Relaxed structures from a DFT study of the etch step (*N)2(*NH)Si(OCH3) + H2O(g) → (*N)2Si(OCH3)(OH)···*NH2 (H2O adding across the Si-N back bond (to *NH)) on β-Si3N4(0001) with 6.0 NH2 and 6.0 NH per nm²

They can include metastable forms, forms that only their symmetry keeps from distorting, and reference structures, such as a clean host or a free molecule. Many lattices were held, and may come from another functional. Learned potentials proposed many of the starting structures, and made any amorphous part.

A slab (1 C, 48 H, 68 N, 2 O and 45 Si atoms), relaxed in r2SCAN+rVV10 with the first 60 atoms held:
164
Lattice="13.1581 0 0 -6.5791 11.3953 0 0 0 25" pbc="T T F"
H 10.907 0.976 6
H 6.859 1.361 6
H 1.971 1.461 6
H 4.328 4.775 6
H 0.28 5.159 6
H 8.55 5.26 6
H -2.251 8.573 6
H 6.859 8.958 6
H 1.971 9.058 6
H 4.546 1.866 6.36
H -0.657 2.727 6.36
H 9.268 3.005 6.359
H -2.033 5.664 6.36
H 5.922 6.525 6.36
H 2.69 6.803 6.359
H 4.546 9.463 6.36
H -0.657 10.323 6.36
H -3.89 10.602 6.359
N 8.772 0 7.197
Si 10.487 0.212 7.197
Si 7.731 1.378 7.197
Si 1.52 2.207 7.197
N -0.203 2.392 7.197
N 4.609 2.426 7.197
N 8.752 2.779 7.197
N 2.193 3.798 7.197
Si 3.908 4.011 7.197
Si 1.152 5.177 7.197
Si 8.099 6.006 7.197
N -1.97 6.225 7.197
N 6.376 6.19 7.197
N 2.173 6.577 7.197
N -4.386 7.597 7.197
Si -2.672 7.809 7.197
Si 7.731 8.975 7.197
Si 1.52 9.804 7.197
N -0.203 9.989 7.197
N 4.609 10.023 7.197
N -4.406 10.375 7.197
N 4.386 0 8.649
N 10.985 1.02 8.649
N 1.97 1.372 8.649
N 6.782 1.406 8.649
Si 5.059 1.591 8.649
Si -1.152 2.42 8.649
Si 9.251 3.586 8.649
N -2.193 3.798 8.649
N 4.406 4.818 8.649
N 0.203 5.205 8.649
N 8.549 5.171 8.649
Si -1.52 5.39 8.649
Si 5.427 6.218 8.649
Si 2.672 7.384 8.649
N 4.386 7.597 8.649
N -2.173 8.617 8.649
N 1.97 8.969 8.649
N 6.782 9.003 8.649
Si 5.059 9.188 8.649
Si -1.152 10.017 8.649
Si -3.908 11.183 8.649
Si 10.506 0.197 10.11
Si 7.741 1.377 10.096
N -0.219 2.402 10.107
N 4.619 2.413 10.089
N 8.754 2.784 10.087
N 2.189 3.786 10.116
Si 3.906 3.996 10.098
Si 1.16 5.176 10.095
Si 8.073 6.008 10.1
N -1.969 6.222 10.081
N 6.351 6.182 10.1
N 2.175 6.585 10.088
N 8.768 7.596 10.133
Si -2.671 7.804 10.098
Si 7.74 8.99 10.099
Si 1.509 9.8 10.104
N -0.215 9.989 10.093
N 4.629 10.01 10.099
N -4.391 10.384 10.092
N 2.207 11.39 10.138
Si 1.518 2.19 10.151
N 6.805 1.403 11.547
Si 5.084 1.592 11.547
Si -1.215 2.448 11.51
Si 9.215 3.608 11.539
N 0.2 5.207 11.54
Si -1.513 5.402 11.532
Si 2.671 7.388 11.548
N 4.39 0.002 11.642
N 11.016 1 11.584
N 1.913 1.35 11.624
N 10.925 3.825 11.594
N 4.369 4.799 11.554
N 8.503 5.171 11.554
Si 5.397 6.18 11.562
N 4.388 7.586 11.639
N -2.162 8.591 11.556
N 1.951 8.962 11.555
N 6.802 9.011 11.557
Si 5.081 9.167 11.554
Si -1.163 10.005 11.553
Si -3.91 11.198 11.557
N 4.619 2.477 12.914
N 8.755 2.715 12.923
N -2.019 6.236 12.928
N 6.401 6.195 12.948
N 2.186 6.5 12.921
N -0.159 10.012 12.937
N 4.549 10.015 12.932
N -4.335 10.248 12.924
Si 10.478 0.188 13.034
Si 7.722 1.352 13.013
N -0.304 2.652 13.028
Si 3.808 3.978 12.998
Si 1.167 5.135 12.988
Si 8.093 5.984 13.025
Si -2.679 7.804 13.012
Si 7.738 8.916 13.008
Si 1.535 9.794 13.017
N 2.102 3.712 13.106
N 8.777 7.559 13.186
N 2.192 11.388 13.178
Si 1.457 1.998 13.254
H -0.433 3.61 13.387
H 4.201 1.867 13.614
H 9.464 2.781 13.647
H -2.429 5.599 13.61
H 2.942 6.434 13.607
H 6.052 6.857 13.642
H 4.116 9.379 13.603
H -3.561 10.161 13.585
H -0.494 10.699 13.615
H -0.886 2.12 13.695
H -5.49 11.262 13.782
O 0.532 0.664 13.857
N 6.73 1.294 14.423
N 4.224 4.891 14.416
N 0.145 5.122 14.39
N 8.654 5.143 14.433
N -2.229 8.699 14.422
N 6.733 8.885 14.41
N 2.097 8.957 14.416
N 10.995 1.001 14.475
O 2.592 1.811 14.547
H -0.471 5.906 14.55
H 1.811 7.996 14.542
H -1.247 8.91 14.541
H 6.06 9.634 14.506
H 6.055 2.034 14.563
H 8.255 4.229 14.603
H 5.211 5.065 14.56
H 11.916 0.713 14.805
H 3.557 0.089 15.201
H 10.323 1.045 15.227
H 0.596 4.802 15.237
H 7.19 1.024 15.281
H 3.802 4.501 15.252
H 8.613 5.709 15.272
H -2.65 8.374 15.283
H 7.231 8.727 15.277
H 2.068 9.48 15.281
C 2.77 0.795 15.506
H 1.851 0.231 15.694
H 3.089 1.264 16.445
